Relaxed crystal structures

La2Rh2Pb (P4/mbm), relaxed in r2SCAN:
{"group": "P4/mbm", "cell": {"a": 7.782, "c": 3.921}, "sites": [["La", "4g", 0.1733, 0.6733, 0], ["Rh", "4h", 0.3682, 0.8682, 0.5], ["Pb", "2b", 0, 0, 0.5]]}

La2Rh2Pb (Cmmm), relaxed in r2SCAN:
{"group": "Cmmm", "cell": {"a": 4.057, "b": 15.487, "c": 3.932}, "sites": [["La", "4j", 0, 0.3565, 0.5], ["Rh", "4i", 0, 0.1823, 0], ["Pb", "2a", 0, 0, 0]]}

La2Ru2Pb (Cmmm), relaxed in r2SCAN:
{"group": "Cmmm", "cell": {"a": 4.113, "b": 14.318, "c": 4.366}, "sites": [["La", "4j", 0, 0.3649, 0.5], ["Ru", "4i", 0, 0.2062, 0], ["Pb", "2a", 0, 0, 0]]}

La2Ru2Pb (Cmmm), no spin, relaxed in r2SCAN:
{"group": "Cmmm", "cell": {"a": 4.174, "b": 14.182, "c": 4.385}, "sites": [["La", "4j", 0, 0.3664, 0.5], ["Ru", "4i", 0, 0.2106, 0], ["Pb", "2a", 0, 0, 0]]}

Th2Ru2Pb (P4/mbm), relaxed in r2SCAN:
{"group": "P4/mbm", "cell": {"a": 7.773, "c": 3.776}, "sites": [["Th", "4g", 0.1671, 0.6671, 0], ["Ru", "4h", 0.3652, 0.8652, 0.5], ["Pb", "2b", 0, 0, 0.5]]}

Th2Ru2Pb (Cmmm), relaxed in r2SCAN:
{"group": "Cmmm", "cell": {"a": 3.97, "b": 15.723, "c": 3.841}, "sites": [["Th", "4j", 0, 0.3514, 0.5], ["Ru", "4i", 0, 0.1781, 0], ["Pb", "2a", 0, 0, 0]]}

Th2Rh2Pb (Cmmm), relaxed in r2SCAN:
{"group": "Cmmm", "cell": {"a": 4.07, "b": 15.648, "c": 3.817}, "sites": [["Th", "4j", 0, 0.3562, 0.5], ["Rh", "4i", 0, 0.1837, 0], ["Pb", "2a", 0, 0, 0]]}

Th2Ir2Pb (Cmmm), relaxed in PBEsol:
{"group": "Cmmm", "cell": {"a": 4.104, "b": 15.413, "c": 3.79}, "sites": [["Th", "4j", 0, 0.3557, 0.5], ["Ir", "4i", 0, 0.185, 0], ["Pb", "2a", 0, 0, 0]]}

Th2Os2Pb (Cmmm), relaxed in r2SCAN:
{"group": "Cmmm", "cell": {"a": 4.059, "b": 15.35, "c": 3.918}, "sites": [["Th", "4j", 0, 0.3526, 0.5], ["Os", "4i", 0, 0.1822, 0], ["Pb", "2a", 0, 0, 0]]}

Zr2Rh2Pb (P4/mbm), relaxed in PBEsol:
{"group": "P4/mbm", "cell": {"a": 7.59, "c": 3.243}, "sites": [["Zr", "4g", 0.1648, 0.6648, 0], ["Rh", "4h", 0.3708, 0.8708, 0.5], ["Pb", "2b", 0, 0, 0.5]]}

Sc2Pd2Pb (P4/mbm), relaxed in PBEsol:
{"group": "P4/mbm", "cell": {"a": 7.587, "c": 3.3}, "sites": [["Sc", "4g", 0.1675, 0.6675, 0], ["Pd", "4h", 0.3725, 0.8725, 0.5], ["Pb", "2b", 0, 0, 0.5]]}

Th2Rh2Pb (Immm), relaxed in r2SCAN:
{"group": "Immm", "cell": {"a": 4.763, "b": 5.999, "c": 8.086}, "sites": [["Th", "4j", 0.5, 0, 0.2967], ["Rh", "4h", 0, 0.2291, 0.5], ["Pb", "2a", 0, 0, 0]]}

Th2Rh2Pb (C2/c), relaxed in r2SCAN:
{"group": "C2/c", "cell": {"a": 10.484, "b": 5.58, "c": 8.537, "beta": 110.36}, "sites": [["Th", "8f", 0.3524, 0.1684, 0.3472], ["Rh", "8f", 0.1389, 0.1452, 0.0174], ["Pb", "4e", 0, 0.1839, 0.25]]}
